Relaxed structures: P63/mmc NbSe2(0001) on Pmmn Ag3Sn(100)

6 cells of NbSe2(0001) on 2 of Ag3Sn(100), with [1-100] along [010]; the film is strained by +0.3% and −0.7% in the plane and +0.1% along its normal. The learned potential PET-MAD placed the film on the substrate, for up to three pairs of terminations. DFT then relaxed up to 6 Å on each side of the interface, with the rest of the substrate held and the rest of the film rigid, and the same atoms of each slab alone.

The interface (30 Ag, 12 Nb, 24 Se and 10 Sn atoms), relaxed in r2SCAN+rVV10:
76
Lattice="0 6.0215 0 -10.3303 0 0 0 0 35.84" pbc="T T F"
Sn -9.432 0.003 6.939
Sn -4.267 0.003 6.939
Ag -6.883 1.488 7.195
Ag -1.718 1.488 7.195
Ag -9.427 3.01 7.181
Ag -4.262 3.01 7.181
Ag -6.883 4.535 7.196
Ag -1.718 4.535 7.196
Ag -6.019 0.001 9.544
Ag -0.854 0.001 9.544
Ag -8.62 1.463 9.536
Ag -3.455 1.463 9.536
Ag -8.623 4.561 9.536
Ag -3.458 4.561 9.536
Sn -6.057 3.013 9.556
Sn -0.892 3.013 9.556
Sn -9.462 0 11.945
Sn -4.296 0 11.945
Ag -6.906 1.506 11.945
Ag -1.74 1.506 11.945
Ag -9.436 3.011 11.945
Ag -4.271 3.011 11.945
Ag -6.906 4.516 11.945
Ag -1.74 4.516 11.945
Ag -8.62 1.501 14.335
Ag -3.439 1.502 14.337
Ag -8.604 4.518 14.323
Ag -3.46 4.529 14.302
Ag -6.08 6.02 14.333
Ag -0.906 6.005 14.316
Sn -6.068 3 14.354
Sn -0.897 3.004 14.4
Ag -6.92 1.444 16.733
Ag -1.742 1.435 16.744
Ag -9.453 2.986 16.716
Ag -4.271 3.039 16.707
Ag -6.878 4.471 16.718
Ag -1.783 4.488 16.717
Sn -9.475 5.99 16.702
Sn -4.334 0.076 16.765
Se -9.538 3.778 19.339
Se -6.119 3.833 19.316
Se -2.615 3.835 19.32
Se -7.767 0.858 19.386
Se -0.975 0.865 19.394
Se -4.369 0.787 19.46
Nb -7.815 2.877 21.04
Nb -4.367 2.894 21.011
Nb -9.536 5.787 20.998
Nb -0.928 2.877 21.05
Nb -6.109 5.763 21.054
Nb -2.63 5.765 21.059
Se -7.832 0.821 22.65
Se -4.371 0.835 22.65
Se -0.907 0.82 22.657
Se -9.532 3.842 22.704
Se -6.083 3.807 22.712
Se -2.659 3.808 22.72
Se -9.535 1.814 25.67
Se -6.091 1.814 25.67
Se -2.648 1.814 25.67
Se -7.813 4.825 25.67
Se -4.37 4.825 25.67
Se -0.926 4.825 25.67
Nb -7.813 2.819 27.322
Nb -4.369 2.819 27.322
Nb -0.926 2.819 27.322
Nb -9.534 5.83 27.322
Nb -6.091 5.83 27.322
Nb -2.647 5.83 27.322
Se -9.538 1.809 28.992
Se -6.094 1.809 28.992
Se -2.651 1.809 28.992
Se -7.816 4.82 28.992
Se -4.372 4.82 28.992
Se -0.929 4.82 28.992

The strained slab of P63/mmc NbSe2(0001) alone (12 Nb and 24 Se atoms), relaxed in r2SCAN+rVV10:
36
Lattice="0 6.0215 0 -10.3303 0 0 0 0 23.04" pbc="T T F"
Se -7.822 0.806 6.727
Se -4.378 0.806 6.727
Se -0.935 0.806 6.727
Se -9.543 3.816 6.727
Se -6.1 3.816 6.727
Se -2.657 3.816 6.727
Nb -7.821 2.808 8.399
Nb -4.378 2.808 8.399
Nb -0.934 2.808 8.399
Nb -9.543 5.819 8.399
Nb -6.099 5.819 8.399
Nb -2.656 5.819 8.399
Se -7.821 0.804 10.048
Se -4.378 0.804 10.048
Se -0.934 0.804 10.048
Se -9.543 3.815 10.048
Se -6.1 3.815 10.048
Se -2.656 3.815 10.048
Se -9.554 1.813 12.992
Se -6.111 1.813 12.992
Se -2.667 1.813 12.992
Se -7.832 4.824 12.992
Se -4.389 4.824 12.992
Se -0.945 4.824 12.992
Nb -7.832 2.817 14.643
Nb -4.389 2.817 14.643
Nb -0.945 2.817 14.643
Nb -9.554 5.828 14.643
Nb -6.11 5.828 14.643
Nb -2.667 5.828 14.643
Se -9.557 1.808 16.313
Se -6.114 1.808 16.313
Se -2.67 1.808 16.313
Se -7.835 4.819 16.313
Se -4.392 4.819 16.313
Se -0.948 4.819 16.313
